Relaxed surfaces of AgZn7Al4 (P-3m1)

Miller indices refer to the conventional cell with roughly a = 2.9 Å, c = 26.2 Å. A slab's termination, or an adsorbate's site, needn't be the most stable one. Unless it was free, the lattice is the bulk crystal's, which may come from another functional.

A (01-14) slab (5 Ag, 20 Al and 35 Zn atoms), relaxed in r2SCAN:
60
Lattice="2.8571 0 0 0 27.6407 0 0 0 23.6778" pbc="T T F"
Ag 0 0.013 7.034
Zn 1.429 2.339 7.094
Zn 0 9.194 7.246
Zn 0 13.8 7.232
Zn 0 18.471 7.225
Zn 1.429 20.688 7.187
Al 0 23.001 7.245
Zn 1.429 25.361 7.177
Al 0 4.649 7.251
Zn 1.429 6.997 7.294
Al 1.429 11.475 7.281
Al 1.429 16.092 7.251
Ag 1.429 0.893 9.456
Zn 0 3.226 9.535
Al 0 17.026 9.549
Zn 0 21.563 9.533
Al 1.429 23.894 9.523
Zn 0 26.213 9.496
Al 1.429 5.527 9.581
Zn 0 7.846 9.633
Zn 1.429 10.076 9.598
Al 0 12.399 9.577
Zn 1.429 14.71 9.583
Zn 1.429 19.343 9.566
Ag 0 1.772 11.839
Zn 1.429 4.097 11.847
Zn 0 10.964 11.831
Zn 0 15.592 11.839
Al 1.429 17.907 11.819
Zn 0 20.22 11.846
Zn 1.429 22.438 11.759
Al 0 24.777 11.803
Zn 1.429 27.088 11.831
Al 0 6.408 11.875
Zn 1.429 8.747 11.919
Al 1.429 13.278 11.859
Zn 0 23.338 14.045
Zn 0 0.318 14.143
Zn 0 9.622 14.144
Zn 1.429 11.842 14.112
Al 0 14.158 14.129
Zn 1.429 16.475 14.095
Al 0 18.786 14.101
Zn 1.429 21.109 14.08
Al 1.429 25.658 14.097
Ag 1.429 2.651 14.222
Zn 0 4.971 14.182
Al 1.429 7.291 14.155
Al 0 8.184 16.433
Al 1.429 15.093 16.427
Zn 0 17.384 16.446
Al 1.429 19.71 16.397
Zn 0 21.991 16.432
Zn 1.429 24.188 16.383
Al 0 26.535 16.427
Zn 1.429 5.823 16.501
Zn 1.429 10.496 16.491
Zn 0 12.714 16.453
Zn 1.429 1.205 16.584
Ag 0 3.531 16.644

A (01-13) slab (5 Ag, 20 Al and 35 Zn atoms), relaxed in r2SCAN with the first 22 atoms held:
60
Lattice="2.8571 0 0 -1.4286 26.8542 0 0 0 26.0947" pbc="T T F"
Zn 1.429 2.339 10.952
Al 0 4.632 11.151
Zn 1.429 6.934 11.347
Zn 0 9.158 11.566
Al 1.429 11.463 11.761
Zn 0 13.769 11.956
Al 1.429 16.075 12.151
Zn 0 18.38 12.346
Zn 1.429 20.604 12.565
Al 0 22.906 12.761
Zn 1.429 25.199 12.96
Ag 1.429 0.684 13.145
Zn 0 3.023 13.33
Al 1.429 5.316 13.529
Zn 0 7.618 13.725
Zn 1.429 9.842 13.944
Al 0 12.147 14.139
Zn 1.429 14.453 14.334
Al 0 16.759 14.529
Zn 1.429 19.064 14.724
Zn 0 21.288 14.942
Al 1.429 23.59 15.139
Zn 0.001 12.596 7.364
Al 1.429 14.835 7.379
Zn -0.001 17.122 7.602
Zn 1.427 19.303 7.779
Al -0.001 21.567 8.076
Zn 1.427 23.905 8.212
Ag -0.002 26.193 8.234
Zn -0.002 1.65 8.46
Al 1.427 3.935 8.765
Zn -0.001 6.27 8.965
Zn 1.428 8.471 9.143
Al 0.001 10.731 9.224
Zn 1.429 13.084 9.665
Al 0 15.415 9.79
Zn 1.427 17.717 10.014
Zn -0.001 19.935 10.221
Al 1.428 22.249 10.43
Zn -0.001 24.559 10.59
Ag -0.001 0.018 10.712
Zn 0 25.891 15.322
Ag 0 1.359 15.583
Zn 1.43 3.672 15.696
Al 0.001 5.987 15.863
Zn 1.43 8.297 16.076
Zn 0.001 10.523 16.254
Al 1.43 12.875 16.475
Zn 0 15.235 16.933
Al 1.428 17.51 16.913
Zn 0 19.758 17.187
Zn 1.428 21.958 17.316
Al 0 24.309 17.519
Zn 1.43 26.591 17.83
Ag 1.43 2.05 18.057
Zn 0.001 4.336 18.09
Al 1.43 6.677 18.22
Zn 0.001 8.947 18.498
Zn 1.429 11.129 18.62
Al 0 13.425 18.872

A (0001) slab (1 Ag, 4 Al and 7 Zn atoms), relaxed in r2SCAN with the first 8 atoms held:
12
Lattice="2.8571 0 0 -1.4286 2.4743 0 0 0 38.1311" pbc="T T F"
Zn 0 0 11.524
Al 0 1.65 13.686
Zn 1.429 0.825 15.848
Zn 0 0 17.925
Al 0 1.65 20.082
Zn 1.429 0.825 22.231
Ag 0 0 24.428
Zn 0 1.65 26.625
Zn 0 1.65 7.091
Al 1.429 0.825 9.318
Al 1.429 0.825 28.819
Zn 0 0 31.045

A (01-12) slab (5 Ag, 20 Al and 35 Zn atoms), relaxed in r2SCAN:
60
Lattice="2.8571 0 0 0 26.2781 0 0 0 28.1748" pbc="T T F"
Al 1.429 15.091 7.394
Zn 0 17.365 7.746
Zn 1.429 19.508 8.041
Al 0 21.722 8.527
Zn 1.429 24.032 8.845
Ag 0 0.018 9.064
Zn 1.429 13.257 9.273
Zn 1.429 2.297 9.489
Al 0 15.529 9.807
Al 0 4.537 10.002
Zn 1.429 17.766 10.226
Zn 1.429 6.834 10.434
Zn 0 19.922 10.532
Zn 0 9.007 10.767
Al 1.429 22.202 10.93
Al 1.429 11.275 10.96
Zn 0 24.48 11.309
Ag 1.429 0.488 11.596
Zn 0 13.6 11.657
Zn 0 2.76 12.046
Al 1.429 15.932 12.225
Al 1.429 5.007 12.451
Zn 0 18.199 12.634
Zn 0 7.278 12.882
Zn 1.429 20.396 12.883
Zn 1.429 9.473 13.188
Al 0 22.676 13.322
Al 0 11.736 13.477
Zn 1.429 24.934 13.727
Ag 0 0.932 14.087
Zn 1.429 14.071 14.087
Zn 1.429 3.208 14.448
Al 0 16.406 14.697
Al 0 5.466 14.852
Zn 1.429 18.669 14.986
Zn 1.429 7.746 15.292
Zn 0 20.864 15.292
Zn 0 9.943 15.541
Al 1.429 23.135 15.723
Al 1.429 12.21 15.949
Zn 0 25.382 16.128
Zn 0 14.542 16.518
Ag 1.429 1.376 16.578
Zn 0 3.662 16.866
Al 1.429 5.94 17.245
Al 1.429 16.867 17.215
Zn 0 19.135 17.407
Zn 0 8.22 17.643
Zn 1.429 21.308 17.741
Zn 1.429 10.376 17.949
Al 0 23.605 18.173
Al 0 12.613 18.368
Zn 1.429 25.845 18.686
Zn 1.429 14.885 18.901
Ag 0 1.846 19.111
Zn 1.429 4.11 19.33
Al 0 6.42 19.648
Zn 1.429 8.634 20.134
Zn 0 10.777 20.429
Al 1.429 13.051 20.78
